Relaxed point defects in K2TiCl4 (Pbam)

Each is one defect in a periodic cell, named by the atoms that it adds and removes. Nearby atoms may have rearranged, and its site needn't be the most stable one. Unless it was free, the lattice is the bulk crystal's, which may come from another functional.

One Ti vacancy (Cl48K24Ti11), relaxed in r2SCAN+U:
83
Lattice="-7.6105 0 8.21 15.221 -12.4065 -8.21 15.221 12.4065 0" pbc="T T T"
K 15.777 -8.493 -6.178
Cl 17.43 -5.607 -6.155
K 22.256 -4.117 -6.218
Cl 24.393 0.591 -6.247
K 12.103 -10.17 -6.148
Cl 23.71 -2.31 -4.262
Ti 22.836 -0.001 -4.304
Cl 21.951 2.302 -4.273
Cl 10.455 -8.522 -4.124
Ti 11.4 -6.189 -4.102
Cl 20.026 -3.899 -4.139
Cl 12.339 -3.838 -4.096
Cl 16.157 -2.354 -4.121
Ti 15.222 -0.002 -4.104
Cl 21.081 -0.622 -2.836
Cl 24.569 0.613 -2.805
K 11.989 -10.177 -2.053
K 14.61 -3.999 -2.07
K 18.425 -2.25 -2.107
Cl 13.61 -0.615 -2.082
Cl 16.845 0.6 -2.093
K 12.001 2.222 -2.078
K 15.841 4.033 -2.062
Cl 20.62 5.559 -2.06
Cl 17.444 6.802 -2.08
K 8.182 -8.534 -2.028
Cl 12.998 -6.816 -2.046
Cl 9.813 -5.612 -2.031
Cl 17.444 -5.545 -2.046
K 7.009 -4.116 -1.993
K 10.833 -2.218 -2.008
K 19.728 2.215 -2.04
Cl 9.16 0.596 -1.94
Ti 15.238 0.003 -0.105
Cl 6.633 -10.04 0.016
Cl 10.466 -8.582 0.016
Ti 3.807 -6.205 0.002
Ti 11.398 -6.227 0.01
Cl 4.759 -3.86 0.006
Cl 12.371 -3.883 0.011
Cl 8.555 -2.348 0.046
Cl 16.181 -2.347 -0.031
Cl 6.653 2.344 0.035
Cl 14.279 2.346 -0.043
Cl 10.464 3.879 -0.007
Cl 18.075 3.858 -0.003
Ti 11.437 6.224 -0.007
Cl 12.369 8.578 -0.013
Cl 16.203 10.034 -0.012
Ti 7.596 -0.006 0.108
Cl 13.674 -0.598 1.943
K 3.106 -2.218 2.045
K 12 2.214 2.012
K 15.826 4.112 1.997
Cl 5.391 5.541 2.049
Cl 13.022 5.609 2.034
Cl 9.837 6.813 2.049
K 14.652 8.53 2.032
Cl 5.391 -6.806 2.083
Cl 2.215 -5.563 2.064
K 6.994 -4.036 2.066
K 10.833 -2.225 2.082
Cl 5.988 -0.603 2.096
Cl 9.224 0.612 2.085
K 4.41 2.246 2.11
K 8.224 3.995 2.073
K 10.845 10.172 2.057
Cl -1.739 -0.614 2.811
Cl 1.751 0.619 2.837
Cl 6.678 2.351 4.124
Cl 10.495 3.835 4.099
Cl 2.809 3.895 4.142
Ti 3.807 6.201 4.107
Ti 11.436 6.185 4.106
Cl 12.38 8.518 4.128
Cl 0.881 -2.303 4.277
Ti -0.002 0 4.307
Cl -0.877 2.309 4.267
K 0.579 4.114 6.221
Cl 5.405 5.603 6.159
K 7.059 8.488 6.182
K 10.731 10.169 6.15
Cl -1.56 -0.593 6.251
